Relaxed structures from a DFT study of a Si vacancy near the interface of pseudomorphic Si0.75Ge0.25 on Si(001)

They can include metastable forms and reference structures, such as a clean host or a free molecule. Learned potentials proposed many of the starting structures, and made any amorphous part.

A periodic cell (Ge30Si209, charge -1, net moment 1 μB), relaxed in r2SCAN:
239
Lattice="12.174 0 0 0 12.174 0 0 0 32.9198" pbc="T T T"
Si 7.92 0.608 0.684
Si 11.569 1.862 0.685
Si 3.044 3.04 0.706
Si 6.688 4.295 0.688
Ge 10.35 5.484 0.711
Si 1.836 6.692 0.706
Si 5.475 7.934 0.706
Ge 9.126 9.145 0.712
Ge 0.632 10.318 0.687
Si 4.272 11.573 0.712
Ge 0.016 0.036 2.084
Si 3.662 1.224 2.079
Ge 7.318 2.452 2.083
Si 10.976 3.639 2.1
Si 2.415 4.857 2.059
Si 6.112 6.115 2.056
Si 9.755 7.318 2.117
Si 1.237 8.49 2.105
Si 4.863 9.748 2.087
Si 8.479 10.99 2.087
Ge 4.254 5.504 3.44
Si 7.918 6.715 3.44
Si 1.864 0.62 3.467
Si 5.475 1.805 3.458
Si 9.175 3.036 3.477
Si 0.611 4.278 3.457
Si 11.587 7.903 3.471
Si 3.044 9.147 3.467
Si 6.678 10.361 3.462
Ge 10.313 11.58 3.498
Si 6.096 0.015 4.84
Si 0.008 6.081 4.847
Si 3.619 7.33 4.841
Si 7.302 8.524 4.792
Si 10.986 9.721 4.825
Si 2.47 10.989 4.827
Si 9.73 1.253 4.902
Ge 1.212 2.441 4.876
Ge 4.873 3.629 4.876
Ge 8.541 4.879 4.854
Si 7.895 0.648 6.228
Si 1.821 6.69 6.215
Ge 5.485 7.896 6.208
Ge 9.15 9.09 6.196
Ge 0.629 10.374 6.229
Si 4.268 11.632 6.201
Si 11.541 1.834 6.292
Si 3.034 3.059 6.288
Si 6.712 4.252 6.259
Si 10.391 5.474 6.251
Si 3.667 1.239 7.631
Si 7.305 2.442 7.633
Si 2.438 4.894 7.619
Si 6.089 6.05 7.613
Si 9.728 7.26 7.613
Si 1.223 8.501 7.584
Ge 4.884 9.806 7.596
Ge 8.541 10.975 7.611
Si 0.012 0.027 7.663
Si 10.959 3.668 7.656
Si 1.861 0.611 9.011
Si 5.483 1.861 9.011
Si 9.113 3.066 9.016
Si 0.631 4.279 9.007
Si 4.257 5.494 8.982
Si 7.891 6.715 8.96
Ge 11.562 7.925 8.998
Ge 3.04 9.082 9.005
Si 6.73 10.311 9.003
Si 10.369 11.581 9.03
Si 8.472 4.918 10.346
Si 9.721 1.233 10.367
Si 1.273 2.451 10.358
Si 4.877 3.696 10.375
Si 0.092 6.109 10.39
Ge 7.039 8.416 10.439
Si 10.901 9.75 10.416
Si 2.405 10.928 10.371
Ge 6.117 12.163 10.371
Ge 3.981 7.352 10.486
Ge 11.594 1.808 11.736
Ge 10.337 5.561 11.716
Si 1.955 6.695 11.733
Si 9.004 9.164 11.718
Si 7.913 0.708 11.782
Si 3.089 2.999 11.754
Si 6.615 4.524 11.761
Si 0.599 10.314 11.752
Ge 4.305 11.324 11.782
Si 3.665 1.112 13.111
Si 7.274 2.606 13.088
Ge 10.955 3.692 13.149
Si 2.478 4.854 13.123
Si 5.951 6.485 13.146
Si 9.67 7.391 13.116
Si 1.274 8.496 13.102
Si 8.499 11.004 13.126
Si 0.016 12.126 13.138
Ge 5.035 9.266 13.185
Si 1.845 0.558 14.486
Ge 5.48 1.845 14.492
Si 9.079 3.114 14.503
Si 0.657 4.274 14.489
Si 4.261 5.535 14.512
Si 7.872 6.77 14.507
Ge 11.557 7.959 14.47
Si 3.049 9.075 14.543
Si 6.731 10.334 14.538
Si 10.344 11.563 14.482
Ge 9.711 1.241 15.864
Ge 1.24 2.423 15.873
Si 4.876 3.706 15.88
Si 8.489 4.926 15.87
Ge 0.012 6.085 15.899
Si 3.619 7.29 15.941
Si 7.352 8.559 15.937
Si 10.956 9.783 15.895
Si 2.455 10.935 15.872
Si 6.085 12.158 15.884
Si 0.62 10.365 17.246
Si 4.26 11.571 17.247
Si 7.883 0.601 17.268
Si 11.558 1.84 17.268
Si 3.076 3.074 17.263
Si 6.694 4.287 17.252
Si 10.314 5.485 17.259
Si 1.831 6.703 17.32
Si 5.485 7.931 17.251
Si 9.165 9.15 17.291
Si 0.003 0.013 18.618
Si 3.664 1.231 18.612
Si 7.299 2.449 18.612
Si 10.945 3.664 18.622
Si 6.087 6.108 18.623
Si 9.753 7.314 18.637
Si 1.213 8.547 18.637
Si 4.872 9.751 18.621
Si 8.527 10.971 18.639
Si 2.436 4.869 18.651
Si 1.831 0.628 19.976
Si 5.482 1.839 19.984
Si 9.125 3.049 19.984
Si 0.599 4.267 19.993
Si 4.267 5.492 19.994
Si 7.915 6.71 19.988
Si 11.571 7.924 20.001
Si 3.047 9.15 19.989
Si 6.696 10.357 19.989
Si 10.355 11.58 19.992
Si 6.091 0.013 21.348
Si 8.523 4.879 21.346
Si 2.438 10.977 21.346
Si 9.741 1.23 21.353
Si 1.215 2.443 21.351
Si 4.874 3.663 21.352
Si 0.007 6.097 21.357
Si 3.654 7.32 21.351
Si 7.305 8.533 21.353
Si 10.955 9.752 21.356
Si 7.916 0.617 22.713
Si 11.566 1.836 22.716
Si 3.044 3.057 22.709
Si 6.7 4.27 22.713
Si 10.35 5.487 22.711
Si 1.832 6.707 22.716
Si 5.48 7.925 22.713
Si 9.13 9.143 22.716
Si 0.612 10.363 22.71
Si 4.263 11.581 22.71
Si 0.001 0.011 24.077
Si 3.654 1.231 24.073
Si 7.309 2.443 24.075
Si 10.96 3.664 24.076
Si 2.439 4.881 24.076
Si 6.09 6.097 24.074
Si 9.742 7.313 24.074
Si 1.22 8.536 24.073
Si 4.872 9.753 24.072
Si 8.523 10.968 24.079
Si 1.828 0.622 25.436
Si 5.481 1.836 25.435
Si 9.134 3.051 25.437
Si 0.612 4.274 25.437
Si 4.265 5.488 25.436
Si 7.917 6.704 25.436
Si 11.568 7.924 25.436
Si 3.046 9.144 25.434
Si 6.696 10.358 25.437
Si 10.35 11.576 25.44
Si 6.087 0.01 26.799
Si 9.743 1.228 26.804
Si 1.221 2.448 26.8
Si 4.874 3.662 26.797
Si 8.523 4.876 26.799
Si 0.003 6.099 26.8
Si 3.655 7.316 26.794
Si 7.309 8.531 26.797
Si 10.959 9.749 26.8
Si 2.438 10.97 26.797
Si 7.913 0.618 28.161
Si 11.571 1.84 28.164
Si 3.05 3.055 28.16
Si 6.697 4.267 28.162
Si 10.349 5.485 28.16
Si 1.832 6.709 28.158
Si 5.482 7.92 28.155
Si 9.133 9.141 28.162
Si 0.614 10.359 28.158
Si 4.262 11.577 28.162
Si 0.009 0.011 29.521
Si 3.656 1.231 29.526
Si 7.303 2.441 29.526
Si 10.961 3.664 29.53
Si 2.442 4.884 29.52
Si 6.084 6.094 29.521
Si 9.737 7.31 29.519
Si 1.225 8.535 29.522
Si 4.876 9.745 29.515
Si 8.524 10.968 29.524
Si 1.833 0.618 30.887
Si 5.479 1.836 30.895
Si 9.129 3.049 30.886
Si 0.621 4.275 30.885
Si 4.262 5.489 30.893
Si 7.907 6.706 30.879
Si 11.568 7.917 30.872
Si 3.058 9.134 30.884
Si 6.695 10.358 30.883
Si 10.355 11.581 30.879
Si 1.226 2.447 32.248
Si 8.501 4.876 32.234
Si 0.024 6.107 32.241
Si 7.28 8.525 32.24
Si 10.957 9.744 32.217
Si 2.476 10.969 32.236
Si 6.09 0.006 32.255
Si 9.746 1.227 32.253
Si 4.864 3.662 32.26
Si 3.656 7.313 32.263

A periodic cell (Ge30Si209), relaxed in r2SCAN:
239
Lattice="12.174 0 0 0 12.174 0 0 0 32.9198" pbc="T T T"
Si 7.916 0.593 0.696
Si 11.566 1.847 0.7
Si 3.041 3.025 0.719
Si 6.681 4.28 0.699
Ge 10.345 5.467 0.722
Si 1.832 6.676 0.717
Si 5.471 7.918 0.714
Ge 9.123 9.128 0.72
Ge 0.631 10.302 0.698
Si 4.272 11.558 0.723
Ge 0.016 0.019 2.094
Si 3.663 1.208 2.089
Ge 7.312 2.437 2.092
Si 10.97 3.626 2.114
Si 2.409 4.842 2.071
Si 6.105 6.102 2.064
Si 9.751 7.302 2.125
Si 1.233 8.473 2.114
Si 4.859 9.731 2.096
Si 8.475 10.971 2.094
Ge 4.249 5.489 3.449
Si 7.911 6.705 3.444
Si 1.867 0.601 3.474
Si 5.473 1.79 3.472
Si 9.165 3.023 3.485
Si 0.605 4.267 3.469
Si 11.582 7.887 3.48
Si 3.041 9.127 3.474
Si 6.673 10.346 3.469
Ge 10.309 11.562 3.5
Si 7.298 8.511 4.8
Si 10.975 9.703 4.83
Si 2.466 10.965 4.834
Si 6.091 12.169 4.85
Si 9.723 1.234 4.899
Ge 1.213 2.424 4.874
Ge 4.871 3.619 4.887
Ge 8.532 4.874 4.859
Si 0.006 6.072 4.862
Si 3.612 7.312 4.851
Si 7.893 0.629 6.233
Si 1.821 6.678 6.235
Ge 5.482 7.876 6.213
Ge 9.142 9.078 6.207
Ge 0.617 10.356 6.228
Si 4.262 11.607 6.209
Si 11.539 1.812 6.274
Si 3.03 3.041 6.291
Si 6.711 4.246 6.27
Si 10.382 5.463 6.254
Si 3.651 1.214 7.627
Si 7.308 2.43 7.626
Si 10.959 3.643 7.629
Si 2.428 4.871 7.63
Si 6.088 6.048 7.632
Si 9.734 7.252 7.624
Si 1.206 8.494 7.597
Ge 4.884 9.777 7.607
Ge 8.545 10.965 7.626
Si 12.165 0.01 7.65
Si 1.823 0.614 8.992
Si 5.476 1.843 8.98
Si 9.139 3.019 8.993
Si 0.602 4.263 8.996
Si 4.265 5.44 8.989
Si 7.919 6.651 8.975
Ge 11.557 7.915 9.027
Ge 3.006 9.145 9.006
Si 6.715 10.34 9.006
Si 10.376 11.561 9.048
Si 1.219 2.44 10.341
Si 8.522 4.844 10.336
Ge 6.118 0.012 10.373
Si 9.726 1.208 10.385
Si 4.868 3.637 10.377
Si 0.032 6.066 10.4
Ge 3.663 7.268 10.405
Ge 7.322 8.493 10.391
Si 2.375 10.982 10.391
Si 10.955 9.754 10.452
Si 3.014 3.03 11.713
Si 6.722 4.261 11.707
Si 7.934 0.624 11.792
Ge 11.58 1.792 11.77
Ge 10.333 5.497 11.761
Si 1.827 6.662 11.793
Si 5.494 7.869 11.797
Si 9.128 9.15 11.816
Si 0.62 10.336 11.808
Ge 4.233 11.568 11.766
Si 3.623 1.257 13.126
Si 7.3 2.473 13.109
Si 2.464 4.827 13.128
Si 6.093 6.029 13.132
Si 1.249 8.493 13.147
Ge 10.956 3.65 13.221
Si 9.681 7.312 13.175
Ge 4.884 9.704 13.197
Si 8.522 10.986 13.174
Si 0.031 12.144 13.197
Si 1.886 0.56 14.536
Ge 5.354 2.194 14.499
Si 0.689 4.224 14.541
Si 4.367 5.158 14.473
Si 7.852 6.7 14.548
Ge 11.551 7.919 14.528
Si 10.359 11.568 14.535
Si 9.048 3.089 14.555
Si 3.063 8.985 14.567
Si 6.691 10.468 14.568
Si 6.042 0.197 15.895
Ge 9.78 1.262 15.922
Ge 12.131 6.015 15.94
Si 3.703 7.067 15.881
Si 7.268 8.568 15.902
Si 10.947 9.764 15.927
Si 2.479 10.884 15.9
Ge 1.498 2.469 15.966
Si 8.251 4.82 15.952
Si 7.893 0.642 17.298
Si 11.688 1.867 17.301
Si 6.294 4.139 17.337
Si 10.191 5.411 17.282
Si 1.852 6.639 17.299
Si 5.459 7.873 17.261
Si 9.112 9.128 17.27
Si 0.628 10.345 17.267
Si 4.281 11.587 17.266
Si 3.496 3.175 17.356
Si 0.028 0.001 18.639
Si 9.716 7.288 18.628
Si 1.236 8.505 18.62
Si 4.87 9.729 18.612
Si 8.505 10.959 18.63
Si 3.704 1.227 18.671
Si 7.263 2.442 18.675
Si 10.95 3.647 18.651
Si 2.489 4.851 18.686
Si 6.051 6.069 18.67
Si 1.84 0.626 20.005
Si 9.123 3.037 20.01
Si 0.616 4.253 20.003
Si 7.907 6.675 20.006
Si 11.569 7.895 19.974
Si 3.047 9.139 19.995
Si 6.691 10.326 19.998
Si 10.349 11.565 19.981
Si 5.498 1.781 20.076
Si 4.255 5.514 20.079
Si 10.959 9.729 21.339
Si 9.733 1.202 21.362
Si 1.213 2.434 21.374
Si 4.873 3.646 21.389
Si 8.527 4.862 21.375
Si 0.01 6.088 21.359
Si 3.646 7.339 21.405
Si 7.3 8.507 21.366
Si 2.444 10.962 21.361
Si 6.1 12.129 21.405
Si 7.926 0.585 22.744
Si 11.558 1.818 22.727
Si 3.04 3.043 22.738
Si 6.703 4.252 22.741
Si 10.359 5.474 22.726
Si 1.818 6.706 22.741
Si 5.484 7.919 22.748
Si 9.136 9.12 22.715
Si 0.607 10.346 22.712
Si 4.258 11.55 22.746
Si 3.651 1.212 24.095
Si 7.311 2.42 24.095
Si 10.958 3.646 24.09
Si 2.432 4.872 24.094
Si 6.09 6.081 24.097
Si 9.744 7.299 24.086
Si 1.208 8.529 24.095
Si 4.872 9.735 24.112
Si 8.535 10.937 24.099
Si -0.001 12.165 24.086
Si 1.823 0.603 25.451
Si 5.48 1.818 25.453
Si 9.134 3.035 25.455
Si 0.608 4.257 25.454
Si 4.261 5.473 25.453
Si 7.92 6.69 25.452
Si 11.562 7.912 25.456
Si 3.039 9.125 25.458
Si 6.703 10.342 25.461
Si 10.356 11.555 25.459
Si 9.744 1.211 26.818
Si 1.218 2.43 26.815
Si 4.871 3.645 26.811
Si 8.522 4.86 26.815
Si 12.172 6.083 26.815
Si 3.65 7.298 26.814
Si 7.31 8.513 26.817
Si 10.959 9.733 26.824
Si 2.435 10.954 26.816
Si 6.09 12.169 26.818
Si 7.914 0.604 28.177
Si 11.569 1.823 28.18
Si 3.047 3.037 28.174
Si 6.694 4.252 28.175
Si 10.347 5.468 28.176
Si 1.827 6.69 28.175
Si 5.48 7.903 28.17
Si 9.131 9.126 28.181
Si 0.614 10.342 28.179
Si 4.261 11.56 28.177
Si 3.654 1.214 29.54
Si 7.301 2.427 29.54
Si 10.958 3.647 29.545
Si 2.438 4.864 29.534
Si 6.08 6.077 29.534
Si 9.735 7.294 29.535
Si 1.223 8.517 29.538
Si 4.874 9.729 29.529
Si 8.522 10.954 29.541
Si 0.007 12.169 29.537
Si 1.831 0.603 30.902
Si 5.477 1.821 30.908
Si 9.126 3.034 30.9
Si 0.618 4.257 30.899
Si 4.258 5.472 30.904
Si 7.904 6.689 30.891
Si 11.566 7.901 30.887
Si 3.056 9.118 30.896
Si 6.692 10.343 30.896
Si 10.353 11.567 30.894
Si 8.496 4.86 32.247
Si 7.277 8.508 32.25
Si 10.955 9.728 32.229
Si 2.475 10.953 32.248
Si 9.744 1.212 32.268
Si 1.222 2.431 32.263
Si 4.859 3.647 32.271
Si 0.021 6.089 32.254
Si 3.652 7.296 32.274
Si 6.088 12.165 32.266

A periodic cell (Ge30Si209), relaxed in r2SCAN:
239
Lattice="12.174 0 0 0 12.174 0 0 0 32.9198" pbc="T T T"
Si 7.917 0.596 0.701
Si 11.563 1.851 0.707
Si 3.037 3.03 0.722
Si 6.681 4.284 0.702
Ge 10.343 5.472 0.732
Si 1.828 6.684 0.72
Si 5.471 7.924 0.716
Ge 9.122 9.133 0.727
Ge 0.627 10.308 0.704
Si 4.269 11.563 0.725
Ge 0.011 0.023 2.107
Si 3.657 1.212 2.095
Ge 7.309 2.439 2.101
Si 10.964 3.626 2.128
Si 2.404 4.848 2.076
Si 6.106 6.106 2.07
Si 9.752 7.309 2.14
Si 1.229 8.479 2.125
Si 4.858 9.736 2.101
Si 8.474 10.975 2.107
Si 1.863 0.607 3.489
Si 5.468 1.792 3.481
Si 9.158 3.018 3.507
Si 0.6 4.274 3.482
Ge 4.248 5.493 3.454
Si 7.911 6.704 3.458
Si 11.582 7.897 3.504
Si 3.041 9.133 3.484
Si 6.67 10.349 3.482
Ge 10.307 11.563 3.525
Si 7.293 8.511 4.814
Si 2.469 10.97 4.85
Si 9.71 1.229 4.935
Ge 1.208 2.433 4.892
Ge 4.866 3.623 4.895
Ge 8.529 4.872 4.88
Si 0.002 6.076 4.884
Si 3.611 7.315 4.86
Si 10.979 9.712 4.869
Si 6.083 12.171 4.866
Ge 5.477 7.875 6.229
Ge 9.132 9.073 6.232
Si 4.26 11.609 6.236
Si 7.871 0.619 6.272
Si 11.534 1.824 6.3
Si 3.03 3.048 6.308
Si 6.701 4.246 6.289
Si 10.378 5.461 6.284
Si 1.825 6.68 6.251
Ge 0.635 10.372 6.267
Si 1.218 8.492 7.62
Ge 4.878 9.771 7.632
Si 0.015 0.042 7.687
Si 3.657 1.227 7.651
Si 7.292 2.434 7.655
Si 10.959 3.648 7.673
Si 2.434 4.876 7.653
Si 6.07 6.044 7.655
Si 9.711 7.243 7.655
Ge 8.513 10.94 7.67
Si 5.468 1.851 9.025
Si 9.12 3.026 9.026
Si 0.622 4.268 9.036
Si 4.259 5.438 9.032
Si 7.887 6.637 9.015
Ge 11.554 7.911 9.026
Ge 3.015 9.131 9.048
Si 10.374 11.567 9.034
Si 1.85 0.668 9.054
Si 6.683 10.29 9.079
Ge 6.116 0.007 10.399
Si 9.751 1.206 10.375
Si 4.868 3.648 10.442
Si 8.476 4.837 10.388
Si 0.019 6.073 10.41
Si 10.927 9.754 10.419
Si 2.374 10.99 10.398
Si 1.299 2.516 10.453
Ge 3.654 7.248 10.473
Ge 7.243 8.409 10.5
Ge 10.314 5.506 11.743
Si 7.979 0.589 11.781
Ge 11.604 1.814 11.76
Si 6.695 4.231 11.813
Si 1.785 6.687 11.84
Si 9.116 9.131 11.796
Si 0.575 10.365 11.768
Ge 4.22 11.57 11.786
Si 3.085 3.189 11.917
Si 5.434 7.684 12.003
Si 7.372 2.405 13.111
Si 9.671 7.314 13.148
Si 1.191 8.559 13.116
Si 3.635 1.265 13.166
Ge 10.972 3.675 13.176
Ge 4.853 9.674 13.205
Si 8.528 10.947 13.161
Si 0.009 12.151 13.17
Si 2.528 5.081 13.377
Si 5.978 5.774 13.466
Si 1.836 0.589 14.512
Ge 5.521 1.85 14.515
Si 9.116 3.074 14.542
Si 0.657 4.304 14.533
Si 7.889 6.655 14.546
Ge 11.524 7.94 14.516
Si 6.717 10.347 14.544
Si 10.352 11.556 14.516
Si 2.971 9.092 14.551
Si 5.033 3.94 15.596
Si 3.53 7.115 15.677
Ge 9.744 1.226 15.904
Ge 1.265 2.455 15.897
Si 8.562 4.886 15.928
Ge 12.158 6.082 15.948
Si 7.282 8.495 15.886
Si 10.923 9.769 15.918
Si 2.416 10.949 15.894
Si 6.098 12.157 15.912
Si 3.199 3.203 17.092
Si 5.384 7.818 17.11
Si 6.71 4.283 17.22
Si 4.252 11.566 17.238
Si 7.896 0.597 17.287
Si 11.589 1.847 17.296
Si 10.334 5.471 17.322
Si 1.855 6.718 17.262
Si 9.101 9.122 17.263
Si 0.591 10.368 17.261
Si 3.7 1.307 18.517
Si 4.837 9.684 18.541
Si 0.006 0.015 18.634
Si 7.297 2.448 18.604
Si 2.469 4.883 18.59
Si 6.074 6.098 18.58
Si 9.727 7.316 18.64
Si 1.216 8.544 18.614
Si 8.512 10.945 18.633
Si 10.966 3.654 18.658
Si 1.868 0.665 19.923
Si 6.663 10.314 19.943
Si 5.48 1.84 19.965
Si 9.121 3.048 19.984
Si 0.643 4.267 19.972
Si 4.272 5.489 19.973
Si 7.888 6.708 19.974
Si 11.569 7.919 19.98
Si 3.046 9.138 19.967
Si 10.346 11.568 19.987
Si 9.73 1.22 21.344
Si 1.232 2.444 21.336
Si 4.873 3.661 21.339
Si 8.511 4.879 21.336
Si 0.015 6.092 21.335
Si 3.655 7.313 21.337
Si 7.292 8.526 21.344
Si 10.962 9.745 21.345
Si 2.457 10.995 21.303
Si 6.073 12.162 21.309
Si 7.9 0.598 22.69
Si 11.569 1.832 22.694
Si 3.05 3.052 22.706
Si 6.695 4.263 22.708
Si 10.351 5.483 22.69
Si 1.832 6.706 22.705
Si 5.473 7.918 22.711
Si 9.128 9.134 22.701
Si 0.626 10.372 22.681
Si 4.264 11.575 22.698
Si 0.003 0.009 24.061
Si 3.655 1.224 24.068
Si 7.3 2.428 24.061
Si 10.957 3.657 24.06
Si 2.437 4.878 24.069
Si 6.086 6.09 24.072
Si 9.742 7.306 24.061
Si 1.225 8.541 24.056
Si 4.868 9.748 24.067
Si 8.519 10.959 24.067
Si 1.827 0.616 25.43
Si 5.479 1.827 25.434
Si 9.13 3.039 25.423
Si 0.608 4.268 25.429
Si 4.261 5.481 25.435
Si 7.918 6.696 25.43
Si 11.569 7.925 25.421
Si 3.045 9.14 25.432
Si 6.695 10.35 25.433
Si 10.35 11.57 25.427
Si 6.086 0.001 26.8
Si 9.741 1.22 26.797
Si 1.218 2.442 26.797
Si 4.87 3.653 26.797
Si 8.52 4.864 26.792
Si 0 6.096 26.792
Si 3.652 7.31 26.794
Si 7.307 8.522 26.795
Si 10.957 9.744 26.794
Si 2.434 10.965 26.797
Si 7.912 0.61 28.162
Si 11.568 1.831 28.163
Si 3.045 3.047 28.163
Si 6.695 4.259 28.163
Si 10.347 5.477 28.155
Si 1.827 6.701 28.16
Si 5.48 7.912 28.157
Si 9.132 9.134 28.161
Si 0.61 10.351 28.16
Si 4.259 11.569 28.165
Si 0.004 0.003 29.525
Si 3.652 1.222 29.532
Si 7.301 2.433 29.531
Si 10.957 3.656 29.532
Si 2.436 4.875 29.525
Si 6.08 6.085 29.525
Si 9.734 7.301 29.52
Si 1.219 8.526 29.526
Si 4.872 9.736 29.521
Si 8.522 10.96 29.529
Si 1.827 0.609 30.896
Si 5.476 1.827 30.904
Si 9.127 3.041 30.895
Si 0.616 4.264 30.894
Si 4.257 5.48 30.9
Si 7.904 6.696 30.886
Si 11.562 7.906 30.88
Si 3.053 9.125 30.891
Si 6.692 10.35 30.89
Si 10.352 11.573 30.889
Si 8.496 4.867 32.247
Si 7.277 8.515 32.249
Si 10.952 9.734 32.228
Si 2.471 10.959 32.248
Si 9.743 1.218 32.267
Si 1.218 2.436 32.262
Si 4.857 3.653 32.271
Si 0.017 6.095 32.255
Si 3.649 7.304 32.273
Si 6.087 12.17 32.266

A periodic cell (Ge30Si209), relaxed in r2SCAN:
239
Lattice="12.174 0 0 0 12.174 0 0 0 32.9198" pbc="T T T"
Si 7.907 0.596 0.683
Si 11.557 1.848 0.691
Si 3.031 3.028 0.712
Si 6.672 4.283 0.69
Ge 10.335 5.47 0.714
Si 1.82 6.681 0.71
Si 5.46 7.923 0.704
Ge 9.113 9.13 0.708
Ge 0.62 10.305 0.69
Si 4.262 11.562 0.714
Ge 0.003 0.019 2.088
Si 3.652 1.21 2.083
Ge 7.3 2.437 2.08
Si 10.961 3.625 2.103
Si 2.398 4.846 2.064
Si 6.095 6.107 2.053
Si 9.741 7.306 2.115
Si 1.22 8.477 2.109
Si 4.85 9.735 2.087
Si 8.465 10.973 2.08
Ge 4.242 5.492 3.439
Si 7.9 6.711 3.432
Si 1.854 0.605 3.467
Si 5.464 1.789 3.464
Si 9.154 3.019 3.471
Si 0.592 4.27 3.46
Si 11.567 7.893 3.476
Si 3.032 9.131 3.465
Si 6.667 10.351 3.458
Ge 10.293 11.559 3.493
Ge 8.522 4.874 4.834
Si 3.609 7.316 4.84
Si 7.297 8.521 4.791
Si 10.959 9.707 4.834
Si 2.457 10.968 4.825
Si 6.083 12.167 4.846
Si 9.699 1.229 4.891
Ge 1.193 2.427 4.868
Ge 4.862 3.619 4.875
Si 12.166 6.075 4.854
Si 7.875 0.629 6.242
Si 6.709 4.243 6.25
Si 10.359 5.466 6.238
Si 1.815 6.681 6.217
Ge 5.483 7.887 6.198
Ge 9.127 9.084 6.222
Ge 0.607 10.369 6.221
Si 4.253 11.6 6.203
Si 11.51 1.811 6.261
Si 3.018 3.039 6.276
Si 12.157 0.024 7.647
Si 3.644 1.211 7.612
Si 7.284 2.438 7.63
Si 10.911 3.639 7.607
Si 2.418 4.871 7.608
Si 6.105 6.054 7.598
Si 9.72 7.241 7.629
Si 1.201 8.5 7.577
Ge 4.876 9.773 7.611
Ge 8.527 10.971 7.651
Si 0.567 4.243 8.94
Si 4.283 5.454 8.933
Si 1.826 0.617 8.984
Si 5.446 1.857 8.982
Si 9.103 3.029 9.012
Si 7.904 6.643 8.992
Ge 11.563 7.906 9.001
Ge 2.989 9.138 9.004
Si 6.687 10.349 9.033
Si 10.378 11.57 9.055
Si 1.251 2.47 10.321
Ge 6.098 0.047 10.391
Si 9.742 1.225 10.393
Si 4.826 3.674 10.362
Si 8.473 4.84 10.388
Si 0.036 6.033 10.355
Ge 3.632 7.227 10.385
Ge 7.281 8.483 10.404
Si 10.953 9.732 10.428
Si 2.364 10.98 10.386
Si 2.899 3.416 11.704
Ge 10.351 5.472 11.745
Si 1.913 6.267 11.749
Si 7.947 0.645 11.796
Ge 11.638 1.785 11.754
Si 6.631 4.282 11.764
Si 5.426 7.877 11.807
Si 9.12 9.135 11.789
Si 0.641 10.209 11.783
Ge 4.166 11.708 11.774
Si 3.551 1.49 13.107
Si 7.379 2.505 13.127
Si 9.63 7.283 13.141
Si 1.278 8.268 13.085
Si 8.522 10.969 13.148
Ge 11.233 3.721 13.216
Si 5.831 6.008 13.197
Ge 4.82 9.767 13.171
Si 0.052 12.075 13.15
Si 1.85 0.618 14.497
Ge 5.482 1.892 14.507
Si 9.227 3.121 14.513
Si 1.104 4.415 14.544
Si 7.769 6.657 14.507
Ge 11.534 7.886 14.492
Si 2.98 9.062 14.535
Si 6.703 10.363 14.532
Si 10.367 11.548 14.499
Si 3.865 5.36 14.589
Si 6.066 0.001 15.887
Ge 9.741 1.232 15.882
Ge 1.267 2.453 15.921
Si 4.835 3.693 15.947
Si 8.51 4.889 15.886
Ge 0.056 6.057 15.941
Si 3.618 7.28 15.934
Si 7.282 8.514 15.88
Si 10.952 9.75 15.89
Si 2.425 10.944 15.859
Si 9.123 9.12 17.24
Si 4.247 11.545 17.246
Si 7.877 0.608 17.263
Si 11.563 1.856 17.294
Si 6.695 4.279 17.268
Si 10.327 5.461 17.277
Si 5.473 7.903 17.261
Si 0.603 10.37 17.25
Si 3.088 3.018 17.353
Si 1.84 6.741 17.361
Si 0.001 0.012 18.629
Si 7.29 2.437 18.626
Si 6.092 6.095 18.639
Si 9.743 7.311 18.622
Si 4.861 9.732 18.623
Si 8.51 10.95 18.612
Si 3.664 1.175 18.665
Si 10.938 3.658 18.656
Si 2.441 4.871 18.667
Si 1.209 8.571 18.666
Si 1.82 0.601 20.009
Si 5.485 1.812 20.01
Si 9.111 3.038 20.003
Si 0.6 4.268 20.009
Si 4.27 5.48 20.013
Si 7.92 6.702 19.996
Si 11.554 7.928 20.002
Si 3.046 9.149 20.012
Si 6.69 10.342 19.985
Si 10.338 11.567 19.979
Si 9.73 1.21 21.356
Si 1.21 2.435 21.362
Si 4.87 3.646 21.364
Si 8.515 4.871 21.359
Si 12.167 6.097 21.362
Si 3.65 7.31 21.364
Si 7.301 8.525 21.357
Si 10.942 9.749 21.36
Si 2.433 10.961 21.379
Si 6.095 12.163 21.365
Si 7.914 0.6 22.728
Si 11.557 1.823 22.719
Si 3.038 3.044 22.721
Si 6.693 4.259 22.725
Si 10.342 5.479 22.72
Si 1.821 6.7 22.722
Si 5.477 7.916 22.722
Si 9.122 9.136 22.724
Si 0.598 10.348 22.724
Si 4.263 11.57 22.728
Si 12.166 0 24.085
Si 3.649 1.221 24.085
Si 7.303 2.431 24.083
Si 10.95 3.651 24.081
Si 2.428 4.871 24.081
Si 6.081 6.087 24.083
Si 9.732 7.304 24.081
Si 1.208 8.522 24.085
Si 4.866 9.74 24.085
Si 8.518 10.954 24.094
Si 1.82 0.61 25.443
Si 5.475 1.826 25.444
Si 9.126 3.04 25.445
Si 0.603 4.26 25.442
Si 4.254 5.478 25.442
Si 7.908 6.693 25.444
Si 11.556 7.911 25.445
Si 3.037 9.132 25.442
Si 6.689 10.346 25.45
Si 10.344 11.564 25.451
Si 6.078 -0.001 26.807
Si 9.734 1.217 26.811
Si 1.212 2.436 26.806
Si 4.864 3.651 26.803
Si 8.514 4.864 26.806
Si 12.165 6.084 26.806
Si 3.644 7.304 26.8
Si 7.299 8.518 26.806
Si 10.951 9.736 26.809
Si 2.429 10.958 26.803
Si 7.903 0.607 28.168
Si 11.562 1.828 28.17
Si 3.039 3.043 28.166
Si 6.686 4.256 28.167
Si 10.339 5.471 28.167
Si 1.82 6.695 28.164
Si 5.471 7.907 28.161
Si 9.124 9.129 28.169
Si 0.605 10.346 28.165
Si 4.252 11.565 28.168
Si -0.001 -0.001 29.526
Si 3.645 1.219 29.531
Si 7.292 2.43 29.531
Si 10.95 3.651 29.536
Si 2.429 4.87 29.525
Si 6.071 6.081 29.526
Si 9.727 7.297 29.524
Si 1.214 8.521 29.526
Si 4.864 9.732 29.52
Si 8.514 10.957 29.53
Si 1.822 0.606 30.892
Si 5.467 1.825 30.9
Si 9.118 3.037 30.89
Si 0.609 4.261 30.891
Si 4.248 5.477 30.897
Si 7.895 6.692 30.882
Si 11.557 7.904 30.876
Si 3.045 9.122 30.887
Si 6.683 10.346 30.885
Si 10.345 11.57 30.883
Si 8.487 4.862 32.237
Si 0.011 6.093 32.246
Si 7.266 8.511 32.239
Si 10.946 9.732 32.218
Si 2.465 10.957 32.24
Si 9.736 1.215 32.257
Si 1.214 2.433 32.254
Si 4.849 3.651 32.263
Si 3.639 7.301 32.265
Si 6.078 12.167 32.256
